Relaxed structures: Fd-3m NdPt2(100) on Fm-3m CaO(100)

2 cells of NdPt2(100) on 5 of CaO(100), with [010] along [01-3]; the film is strained by −2.1% and −2.1% in the plane and +2.8% along its normal. The learned potential PET-MAD placed the film on the substrate, for up to three pairs of terminations. DFT then relaxed up to 6 Å on each side of the interface, with the rest of the substrate held and the rest of the film rigid, and the same atoms of each slab alone.

The interface (40 Ca, 12 Nd, 40 O and 24 Pt atoms), relaxed in r2SCAN+rVV10:
116
Lattice="3.3892 6.7783 0 -6.7783 3.3892 0 0 0 44.8" pbc="T T F"
Ca -1.694 1.692 7.143
Ca -5.083 5.081 7.143
Ca -1.694 5.081 7.143
Ca 1.696 5.081 7.143
Ca -1.694 8.47 7.143
O -3.39 3.386 7.174
O -0.001 3.386 7.174
O -3.39 6.775 7.174
O -0.001 6.775 7.174
O 3.389 6.775 7.174
O -1.695 1.694 9.518
Ca -6.778 3.388 9.508
Ca -3.389 3.388 9.508
Ca 0.001 3.388 9.508
O -5.085 5.084 9.518
O -1.695 5.084 9.518
O 1.694 5.084 9.518
Ca -3.389 6.777 9.508
Ca 0.001 6.777 9.508
O -1.695 8.473 9.518
O 0 0 11.9
Ca -1.695 1.695 11.9
O -3.389 3.389 11.9
O 0 3.389 11.9
Ca -5.084 5.084 11.9
Ca -1.695 5.084 11.9
Ca 1.695 5.084 11.9
O -3.389 6.778 11.9
O 0 6.778 11.9
Ca -1.695 8.473 11.9
Ca 0 0 14.297
O -1.695 1.695 14.297
Ca -3.389 3.389 14.297
Ca 0 3.389 14.297
O -5.084 5.084 14.297
O -1.695 5.084 14.297
O 1.695 5.084 14.297
Ca -3.389 6.778 14.297
Ca 0 6.778 14.297
O -1.695 8.473 14.297
O 0 0 16.693
Ca -1.695 1.695 16.693
O -3.389 3.389 16.693
O 0 3.389 16.693
Ca -5.084 5.084 16.693
Ca -1.695 5.084 16.693
Ca 1.695 5.084 16.693
O -3.389 6.778 16.693
O 0 6.778 16.693
Ca -1.695 8.473 16.693
Ca 0 0 19.09
O -1.695 1.695 19.09
Ca -3.389 3.389 19.09
Ca 0 3.389 19.09
O -5.084 5.084 19.09
O -1.695 5.084 19.09
O 1.695 5.084 19.09
Ca -3.389 6.778 19.09
Ca 0 6.778 19.09
O -1.695 8.473 19.09
Ca -1.696 1.707 21.498
O -3.405 3.333 21.527
O -0.018 3.372 21.467
Ca -5.099 5.069 21.456
Ca -1.695 5.083 21.451
Ca 1.709 5.097 21.456
O -3.372 6.794 21.467
O 0.015 6.833 21.527
O 3.389 6.777 21.505
Ca -1.693 8.459 21.498
O -1.695 5.082 23.648
O -5.131 5.08 23.693
O 1.741 5.084 23.692
Ca 0.077 3.481 23.857
Ca -3.467 6.683 23.853
Ca -3.413 3.517 23.978
Ca 0.023 6.648 23.977
Ca 3.389 6.777 23.984
O -1.7 1.836 24.299
O -1.692 8.326 24.298
Nd -1.386 2.216 26.598
Nd -2.011 7.937 26.595
Pt -5.616 4.124 26.724
Pt -3.014 4.92 26.713
Pt -0.389 5.231 26.71
Pt 2.215 6.025 26.721
Pt -3.805 2.953 28.501
Pt 0.405 7.192 28.502
Pt 1.229 4.619 28.747
Pt -4.631 5.524 28.752
Nd -1.7 5.075 29.327
Nd 3.383 6.766 29.302
Pt -2.133 2.105 30.54
Pt -1.268 8.041 30.54
Pt 0.44 2.937 30.646
Pt -3.842 7.211 30.646
Nd -4.245 4.207 31.499
Nd 0.845 5.936 31.498
Pt -0.425 1.251 32.502
Pt -1.274 3.793 32.513
Pt -2.12 6.335 32.502
Pt -2.969 8.877 32.513
Nd 1.688 3.377 33.499
Nd -0.006 8.461 33.499
Pt -5.523 3.798 34.548
Pt -2.966 4.647 34.541
Pt -0.439 5.492 34.548
Pt 2.117 6.342 34.541
Nd -0.857 2.523 35.513
Nd -2.552 7.607 35.513
Pt -3.807 2.911 36.505
Pt 1.277 4.606 36.505
Pt -4.667 5.524 36.521
Pt 0.417 7.219 36.521
Nd -1.699 5.066 37.514
Nd -3.394 10.15 37.514

The strained slab of Fd-3m NdPt2(100) alone (12 Nd and 24 Pt atoms), relaxed in r2SCAN+rVV10:
36
Lattice="3.3892 6.7783 0 -6.7783 3.3892 0 0 0 24" pbc="T T F"
Pt -5.539 3.79 6.706
Pt -2.951 4.652 6.706
Pt -0.456 5.487 6.706
Pt 2.132 6.349 6.706
Nd -0.851 2.528 7.255
Nd -2.551 7.61 7.254
Pt -3.824 2.958 8.572
Pt 1.26 4.652 8.569
Pt -4.666 5.483 8.571
Pt 0.418 7.177 8.573
Nd -1.703 5.068 9.431
Nd 3.381 6.762 9.431
Pt -2.139 2.099 10.49
Pt 0.424 2.954 10.486
Pt -3.834 7.183 10.489
Pt -1.271 8.038 10.487
Nd -4.245 4.22 11.519
Nd 0.839 5.914 11.519
Pt -0.428 1.247 12.431
Pt -1.277 3.789 12.442
Pt -2.122 6.331 12.431
Pt -2.971 8.873 12.442
Nd 1.686 3.373 13.429
Nd -0.009 8.457 13.429
Pt -5.525 3.794 14.478
Pt -2.969 4.643 14.471
Pt -0.442 5.488 14.478
Pt 2.115 6.338 14.471
Nd -0.86 2.519 15.443
Nd -2.554 7.603 15.443
Pt -3.809 2.907 16.435
Pt 1.275 4.602 16.435
Pt -4.669 5.52 16.451
Pt 0.415 7.215 16.451
Nd -1.702 5.062 17.444
Nd -3.396 10.146 17.444

The interface (40 Ca, 12 Nd, 40 O and 24 Pt atoms), relaxed in r2SCAN+rVV10:
116
Lattice="3.3892 6.7783 0 -6.7783 3.3892 0 0 0 44.8" pbc="T T F"
Ca -1.694 1.692 7.05
O -3.39 3.386 7.081
O -0.001 3.386 7.081
Ca -5.083 5.081 7.05
Ca -1.694 5.081 7.05
Ca 1.696 5.081 7.05
O -3.39 6.775 7.081
O -0.001 6.775 7.081
O 3.389 6.775 7.081
Ca -1.694 8.47 7.05
O -1.695 1.694 9.426
Ca -6.778 3.388 9.416
Ca -3.389 3.388 9.416
Ca 0.001 3.388 9.416
O -5.085 5.084 9.426
O -1.695 5.084 9.426
O 1.694 5.084 9.426
Ca -3.389 6.777 9.416
Ca 0.001 6.777 9.416
O -1.695 8.473 9.426
O 0 0 11.808
Ca -1.695 1.695 11.808
O -3.389 3.389 11.808
O 0 3.389 11.808
Ca -5.084 5.084 11.808
Ca -1.695 5.084 11.808
Ca 1.695 5.084 11.808
O -3.389 6.778 11.808
O 0 6.778 11.808
Ca -1.695 8.473 11.808
Ca 0 0 14.204
O -1.695 1.695 14.204
Ca -3.389 3.389 14.204
Ca 0 3.389 14.204
O -5.084 5.084 14.204
O -1.695 5.084 14.204
O 1.695 5.084 14.204
Ca -3.389 6.778 14.204
Ca 0 6.778 14.204
O -1.695 8.473 14.204
O 0 0 16.601
Ca -1.695 1.695 16.601
O -3.389 3.389 16.601
O 0 3.389 16.601
Ca -5.084 5.084 16.601
Ca -1.695 5.084 16.601
Ca 1.695 5.084 16.601
O -3.389 6.778 16.601
O 0 6.778 16.601
Ca -1.695 8.473 16.601
Ca 0 0 18.997
O -1.695 1.695 18.997
Ca -3.389 3.389 18.997
Ca 0 3.389 18.997
O -5.084 5.084 18.997
O -1.695 5.084 18.997
O 1.695 5.084 18.997
Ca -3.389 6.778 18.997
Ca 0 6.778 18.997
O -1.695 8.473 18.997
Ca -1.696 1.7 21.405
O -3.399 3.348 21.407
O 0.001 3.401 21.378
Ca -5.064 5.097 21.366
Ca -1.71 5.1 21.371
Ca 1.702 5.086 21.369
O -3.386 6.804 21.4
O 0.01 6.805 21.423
Ca -1.681 8.439 21.39
O -3.373 10.142 21.372
O -5.135 5.091 23.634
O -1.7 5.108 23.608
Ca -6.69 3.354 23.658
Ca 0.033 3.49 23.707
O 1.708 5.087 23.697
O -1.595 1.692 23.83
Ca -3.374 3.457 23.831
Ca -3.449 6.676 23.928
Ca -0.061 6.725 23.878
O -1.7 8.429 24.073
Pt 1.877 5.576 25.872
Nd -1.162 1.689 26.144
Pt -2.992 3.694 26.643
Nd -1.958 8.526 26.605
Pt -0.109 6.565 27.849
Pt -5.171 4.46 27.978
Pt -2.722 5.878 28.037
Nd 1.45 3.948 28.182
Pt 2.563 6.697 28.244
Nd -2.852 2.453 29.133
Pt -0.028 2.043 29.983
Pt -0.864 4.665 30.041
Pt -1.584 7.225 30.055
Pt -5.795 2.977 30.176
Nd -3.82 5.262 30.801
Nd 1.346 6.519 30.944
Pt -1.605 2.894 32.004
Pt 0.936 3.74 32.001
Pt -3.3 7.978 32.004
Pt -0.758 8.824 32.001
Nd -6.265 4.157 33.04
Nd -1.181 5.851 33.04
Pt -3.306 3.753 34.028
Pt 1.778 5.448 34.028
Pt -4.159 6.304 34.021
Pt 0.925 7.998 34.021
Nd -0.327 3.287 35.078
Nd -2.021 8.37 35.078
Pt -0.77 0.422 36.009
Pt -5.021 4.648 36.017
Pt -2.465 5.506 36.009
Pt 0.063 6.343 36.017
Nd -2.806 2.236 37.373
Nd -4.5 7.32 37.373
Pt -0.668 4.303 37.649
Pt -2.363 9.386 37.649

The strained slab of Fd-3m NdPt2(100) alone (12 Nd and 24 Pt atoms), relaxed in r2SCAN+rVV10:
36
Lattice="3.3892 6.7783 0 -6.7783 3.3892 0 0 0 25.6" pbc="T T F"
Pt -3.149 3.432 7.322
Pt 1.927 5.124 7.322
Nd -0.237 3.155 7.719
Nd -1.936 8.253 7.73
Pt -0.757 0.414 8.875
Pt -4.953 4.663 8.878
Pt -2.452 5.5 8.877
Pt 0.13 6.36 8.88
Nd -2.801 2.383 9.879
Nd -4.501 7.465 9.879
Pt -0.686 4.499 10.723
Pt -2.38 9.582 10.723
Pt 0.164 1.949 10.902
Pt -1.531 7.034 10.903
Nd -3.667 4.97 11.89
Nd 1.417 6.665 11.89
Pt -1.56 2.892 12.792
Pt 0.981 3.739 12.789
Pt -3.255 7.976 12.792
Pt -0.714 8.823 12.789
Nd -6.22 4.155 13.829
Nd -1.136 5.85 13.829
Pt -2.42 1.218 14.809
Pt -3.261 3.752 14.816
Pt 1.823 5.446 14.816
Pt -4.114 6.302 14.809
Nd -0.282 3.285 15.867
Nd -1.976 8.369 15.867
Pt -0.725 0.42 16.797
Pt -4.976 4.647 16.805
Pt -2.42 5.504 16.797
Pt 0.108 6.341 16.805
Nd -2.761 2.235 18.162
Nd -4.455 7.319 18.162
Pt -0.623 4.301 18.437
Pt -2.318 9.385 18.437

The interface (40 Ca, 12 Nd, 40 O and 24 Pt atoms), relaxed in r2SCAN+rVV10:
116
Lattice="3.3892 6.7783 0 -6.7783 3.3892 0 0 0 43.2" pbc="T T F"
Ca -1.694 1.692 6.505
O -3.39 3.386 6.536
O -0.001 3.386 6.536
Ca -5.083 5.081 6.505
Ca -1.694 5.081 6.505
Ca 1.696 5.081 6.505
O -3.39 6.775 6.536
O -0.001 6.775 6.536
O 3.389 6.775 6.536
Ca -1.694 8.47 6.505
O -1.695 1.694 8.881
Ca -6.778 3.388 8.871
Ca -3.389 3.388 8.871
Ca 0.001 3.388 8.871
O -5.085 5.084 8.881
O -1.695 5.084 8.881
O 1.694 5.084 8.881
Ca -3.389 6.777 8.871
Ca 0.001 6.777 8.871
O -1.695 8.473 8.881
O 0 0 11.262
Ca -1.695 1.695 11.262
O -3.389 3.389 11.262
O 0 3.389 11.262
Ca -5.084 5.084 11.262
Ca -1.695 5.084 11.262
Ca 1.695 5.084 11.262
O -3.389 6.778 11.262
O 0 6.778 11.262
Ca -1.695 8.473 11.262
Ca 0 0 13.659
O -1.695 1.695 13.659
Ca -3.389 3.389 13.659
Ca 0 3.389 13.659
O -5.084 5.084 13.659
O -1.695 5.084 13.659
O 1.695 5.084 13.659
Ca -3.389 6.778 13.659
Ca 0 6.778 13.659
O -1.695 8.473 13.659
O 0 0 16.055
Ca -1.695 1.695 16.055
O -3.389 3.389 16.055
O 0 3.389 16.055
Ca -5.084 5.084 16.055
Ca -1.695 5.084 16.055
Ca 1.695 5.084 16.055
O -3.389 6.778 16.055
O 0 6.778 16.055
Ca -1.695 8.473 16.055
Ca 0 0 18.452
O -1.695 1.695 18.452
Ca -3.389 3.389 18.452
Ca 0 3.389 18.452
O -5.084 5.084 18.452
O -1.695 5.084 18.452
O 1.695 5.084 18.452
Ca -3.389 6.778 18.452
Ca 0 6.778 18.452
O -1.695 8.473 18.452
O -0.017 3.382 20.818
Ca -5.092 5.036 20.799
Ca -1.697 5.077 20.841
Ca 1.702 5.122 20.79
O -3.373 6.779 20.808
Ca -1.719 1.707 20.899
O -3.395 3.346 20.882
O 0.01 6.816 20.892
Ca -1.663 8.459 20.892
O -3.385 10.163 20.87
O -5.131 5.082 23.043
O 1.744 5.077 23.022
Ca 0.093 3.487 23.109
O -1.7 5.086 23.117
Ca -3.486 6.682 23.08
Ca -3.379 10.148 23.281
O -1.606 1.771 23.526
Ca -3.438 3.538 23.531
Ca 0.06 6.627 23.468
O -1.77 8.36 23.52
Nd -1.079 2.121 25.804
Nd -2.255 7.906 25.796
Pt -5.461 3.821 26.726
Pt -2.93 4.303 26.736
Pt -0.409 5.522 26.718
Pt 2.103 6.133 26.706
Nd -5.046 6.646 27.624
Nd 0.036 8.302 28.037
Pt -2.209 6.182 28.632
Pt -0.421 1.126 28.717
Pt -1.135 3.722 28.675
Pt -2.93 8.775 28.715
Nd -4.227 4.157 29.776
Nd 0.901 5.702 29.794
Pt -2.091 2.008 30.71
Pt 0.451 2.803 30.702
Pt -3.786 7.061 30.69
Pt -1.25 7.869 30.704
Nd -1.667 4.938 31.715
Nd -3.361 10.022 31.715
Pt -3.783 2.809 32.669
Pt 1.301 4.504 32.669
Pt -4.634 5.362 32.659
Pt 0.449 7.056 32.659
Nd -0.823 2.398 33.832
Nd -2.518 7.481 33.832
Pt -5.463 3.674 34.633
Pt -2.947 4.513 34.626
Pt -0.379 5.368 34.633
Pt 2.136 6.208 34.626
Nd -5.066 6.638 36.334
Nd 0.018 8.333 36.334
Pt -0.411 1.171 36.545
Pt -2.106 6.255 36.545
Pt -1.239 3.643 36.552
Pt -2.933 8.727 36.552

The strained slab of Fd-3m NdPt2(100) alone (12 Nd and 24 Pt atoms), relaxed in r2SCAN+rVV10:
36
Lattice="3.3892 6.7783 0 -6.7783 3.3892 0 0 0 25.6" pbc="T T F"
Nd -3.671 9.269 6.809
Nd -1.042 2.424 8.336
Pt -5.674 3.772 8.82
Nd -0.949 7.936 9.028
Pt -0.355 5.077 9.134
Pt 1.885 6.41 9.131
Pt -3.088 4.184 9.194
Nd -4.718 6.683 9.732
Pt -0.293 1.226 11.032
Pt -2.139 6.185 11.025
Pt -2.995 8.784 11.016
Pt -1.264 3.667 11.199
Nd -4.185 3.871 11.865
Nd 0.796 5.906 11.865
Pt 0.473 2.796 13.044
Pt -3.825 7.045 12.976
Pt -1.265 7.875 13.012
Pt -2.048 1.894 13.054
Nd -1.665 4.915 14.002
Nd -3.36 9.999 14.002
Pt -4.633 5.338 14.945
Pt 0.451 7.033 14.945
Pt -3.782 2.786 14.955
Pt 1.302 4.481 14.955
Nd -0.822 2.375 16.118
Nd -2.516 7.458 16.118
Pt -5.461 3.651 16.92
Pt -2.946 4.49 16.913
Pt -0.377 5.345 16.92
Pt 2.138 6.185 16.913
Nd -5.064 6.615 18.621
Nd 0.02 8.31 18.621
Pt -0.409 1.148 18.832
Pt -1.237 3.62 18.839
Pt -2.104 6.232 18.832
Pt -2.932 8.704 18.839
